Relaxed structures: Fm-3m Au(111) on P212121 As2O5(110)

12 cells of Au(111) on 1 of As2O5(110), with [01-1] along [001]; the film is strained by −0.8% and −4.1% in the plane and +3.2% along its normal. The learned potential PET-MAD placed the film on the substrate, for up to three pairs of terminations. DFT then relaxed up to 6 Å on each side of the interface, with the rest of the substrate held and the rest of the film rigid, and the same atoms of each slab alone.

The interface (As40Au60O100), relaxed in r2SCAN+rVV10:
200
Lattice="8.6553 0 0 0 9.6615 0 0 0 46.08" pbc="T T F"
As 5.036 3.081 6.869
O 1.196 4.069 7.013
O 4.507 1.383 7.076
O 7.207 9.411 7.182
O 2.135 1.745 8.001
O 6.441 3.094 8.017
O 3.885 3.868 7.981
As 2.17 3.488 8.144
O 4.544 8.844 8.232
As 3.487 0.626 8.312
O 8.653 6.266 8.29
As 6.3 8.982 8.424
O 2.115 9.108 8.432
O 1.431 6.362 8.454
O 6.475 7.383 9.046
As 1.763 7.788 9.441
As 6.746 3.481 9.639
O 6.409 0.541 9.679
O 8.386 3.092 9.812
O 2.136 3.971 9.8
O 3.823 1.274 9.855
O 6.554 5.153 9.897
As 7.812 6.526 9.923
O 0.229 8.081 10.061
O 2.94 7.308 10.532
O 5.68 2.781 10.739
O 0.339 5.546 10.884
As 5.226 0.954 10.969
As 0.853 3.83 11.089
O 4.783 8.908 11.237
O 1.448 2.067 11.268
O 7.184 7.245 11.451
O 2.22 9.387 11.937
O 6.625 0.803 12.124
As 3.496 8.088 12.173
O 4.158 1.675 12.285
O 2.16 4.392 12.276
O 4.533 6.585 12.266
As 2.479 1.358 12.387
O 8.298 3.446 12.384
As 6.199 6.658 12.653
O 2.111 7.181 13.037
O 6.438 5.05 13.085
As 1.872 5.573 13.469
As 6.784 1.234 13.738
O 3.959 8.81 13.727
O 0.206 5.641 13.847
O 6.478 7.888 13.805
O 8.449 0.879 13.885
O 2.217 1.84 13.971
As 7.803 4.154 13.958
O 6.505 2.867 14.153
O 2.88 5.011 14.702
O 5.776 0.5 14.877
O 0.368 3.299 14.97
As 5.18 8.419 14.993
As 0.852 1.588 15.196
O 4.696 6.708 15.22
O 1.448 9.507 15.313
O 7.207 4.996 15.488
O 2.177 7.14 16.037
As 3.476 5.853 16.231
O 6.545 8.167 16.218
O 4.534 4.366 16.342
O 4.122 9.128 16.305
O 2.151 2.118 16.385
O 8.287 1.197 16.462
As 2.456 8.773 16.451
As 6.199 4.434 16.72
O 2.111 4.957 17.105
O 6.438 2.826 17.152
As 1.872 3.349 17.536
O 3.959 6.586 17.794
As 6.784 8.671 17.805
O 0.206 3.418 17.914
O 6.478 5.665 17.872
As 7.803 1.93 18.025
O 8.449 8.316 17.952
O 2.217 9.277 18.038
O 6.505 0.643 18.22
O 2.88 2.787 18.768
O 5.776 7.938 18.944
O 0.368 1.075 19.037
As 5.18 6.195 19.06
O 4.696 4.484 19.286
As 0.852 9.026 19.263
O 1.448 7.283 19.38
O 7.207 2.773 19.555
O 2.177 4.916 20.104
As 3.476 3.629 20.298
O 6.545 5.943 20.285
O 4.534 2.142 20.409
O 4.122 6.904 20.372
As 2.456 6.55 20.518
O 8.287 8.635 20.529
O 2.151 9.556 20.452
As 6.199 2.21 20.787
O 6.438 0.602 21.219
O 2.111 2.734 21.171
As 1.863 1.123 21.611
O 3.977 4.437 21.787
As 6.861 6.433 21.848
O 8.538 6.114 21.946
O 0.193 1.185 21.992
O 6.468 3.4 21.976
O 2.303 7.037 22.129
As 7.786 9.366 22.102
O 6.536 8.046 22.3
O 2.841 0.532 22.868
O 5.898 5.667 23.002
As 5.112 4.011 23.085
O 0.4 8.535 23.072
O 4.539 2.346 23.269
As 0.935 6.817 23.292
O 7.122 0.519 23.688
O 1.413 5.13 23.657
O 1.927 2.751 23.794
As 3.275 1.576 24.33
O 4.025 4.892 24.267
O 8.124 6.492 24.379
O 6.327 3.634 24.471
As 2.513 4.153 24.631
O 2.044 7.427 24.641
O 4.457 0.299 24.855
As 6.182 0.361 25.088
O 1.95 0.642 25.284
O 3.404 2.791 25.631
O 6.187 8.303 25.597
As 1.72 8.697 25.744
As 7.576 7.277 25.757
O 8.625 8.73 25.944
As 6.495 4.287 25.994
O 8.229 3.948 26.113
O 6.333 6.005 26.145
O 2.11 4.928 26.197
O 6.62 1.314 26.334
As 0.655 4.883 27.107
O 8.645 6.529 27.055
O 2.447 8.343 27.195
O 5.683 3.776 27.342
Au 5.168 1.967 29.149
Au 6.602 9.264 29.127
Au 2.322 1.964 29.243
Au 3.766 9.255 29.177
Au 8.043 1.96 29.275
Au 3.734 4.413 29.337
Au 5.166 6.845 29.275
Au 0.84 9.271 29.294
Au 6.6 4.418 29.412
Au 2.311 6.849 29.357
Au 8.004 6.912 29.448
Au 0.874 4.353 29.459
Au 5.155 0.336 31.643
Au 2.289 0.327 31.716
Au 8.036 0.319 31.721
Au 3.73 2.73 31.71
Au 6.593 2.716 31.732
Au 3.728 7.598 31.741
Au 0.838 2.72 31.75
Au 2.284 5.166 31.778
Au 5.151 5.166 31.767
Au 8.028 5.152 31.77
Au 0.846 7.583 31.766
Au 6.583 7.597 31.765
Au 0.829 1.041 34.163
Au 3.714 1.041 34.163
Au 6.599 1.041 34.163
Au 2.272 3.456 34.163
Au 5.157 3.456 34.163
Au 8.042 3.456 34.163
Au 0.829 5.871 34.163
Au 3.714 5.871 34.163
Au 6.599 5.871 34.163
Au 2.272 8.287 34.163
Au 5.157 8.287 34.163
Au 8.042 8.287 34.163
Au 2.273 1.842 36.619
Au 5.158 1.842 36.619
Au 8.043 1.842 36.619
Au 0.83 4.258 36.619
Au 3.716 4.258 36.619
Au 6.601 4.258 36.619
Au 2.273 6.673 36.619
Au 5.158 6.673 36.619
Au 8.043 6.673 36.619
Au 0.83 9.088 36.619
Au 3.716 9.088 36.619
Au 6.601 9.088 36.619
Au 2.274 0.231 39.14
Au 5.16 0.231 39.14
Au 8.045 0.231 39.14
Au 0.832 2.646 39.14
Au 3.717 2.646 39.14
Au 6.602 2.646 39.14
Au 2.274 5.061 39.14
Au 5.16 5.061 39.14
Au 8.045 5.061 39.14
Au 0.832 7.477 39.14
Au 3.717 7.477 39.14
Au 6.602 7.477 39.14

The strained slab of Fm-3m Au(111) alone (Au60), relaxed in r2SCAN+rVV10:
60
Lattice="8.6553 0 0 0 9.6615 0 0 0 23.04" pbc="T T F"
Au 2.267 2.064 6.631
Au 5.152 2.064 6.63
Au 8.037 2.064 6.63
Au 0.824 4.479 6.631
Au 3.709 4.479 6.631
Au 6.594 4.479 6.63
Au 2.267 6.894 6.631
Au 5.152 6.894 6.63
Au 8.037 6.894 6.63
Au 0.824 9.31 6.631
Au 3.709 9.31 6.631
Au 6.594 9.31 6.63
Au 2.265 0.406 9.107
Au 5.151 0.406 9.107
Au 8.036 0.406 9.108
Au 0.823 2.821 9.107
Au 3.708 2.821 9.108
Au 6.593 2.821 9.107
Au 2.265 5.236 9.107
Au 5.151 5.236 9.107
Au 8.036 5.236 9.108
Au 0.823 7.652 9.107
Au 3.708 7.652 9.108
Au 6.593 7.652 9.107
Au 0.823 1.118 11.524
Au 3.708 1.118 11.524
Au 6.593 1.118 11.524
Au 2.265 3.533 11.524
Au 5.15 3.533 11.524
Au 8.035 3.533 11.524
Au 0.823 5.948 11.524
Au 3.708 5.948 11.524
Au 6.593 5.948 11.524
Au 2.265 8.364 11.524
Au 5.15 8.364 11.524
Au 8.035 8.364 11.524
Au 2.267 1.919 13.981
Au 5.152 1.919 13.981
Au 8.037 1.919 13.981
Au 0.824 4.335 13.981
Au 3.709 4.335 13.981
Au 6.594 4.335 13.981
Au 2.267 6.75 13.981
Au 5.152 6.75 13.981
Au 8.037 6.75 13.981
Au 0.824 9.165 13.981
Au 3.709 9.165 13.981
Au 6.594 9.165 13.981
Au 2.268 0.308 16.502
Au 5.153 0.308 16.502
Au 8.038 0.308 16.502
Au 0.825 2.723 16.502
Au 3.711 2.723 16.502
Au 6.596 2.723 16.502
Au 2.268 5.138 16.502
Au 5.153 5.138 16.502
Au 8.038 5.138 16.502
Au 0.825 7.554 16.502
Au 3.711 7.554 16.502
Au 6.596 7.554 16.502
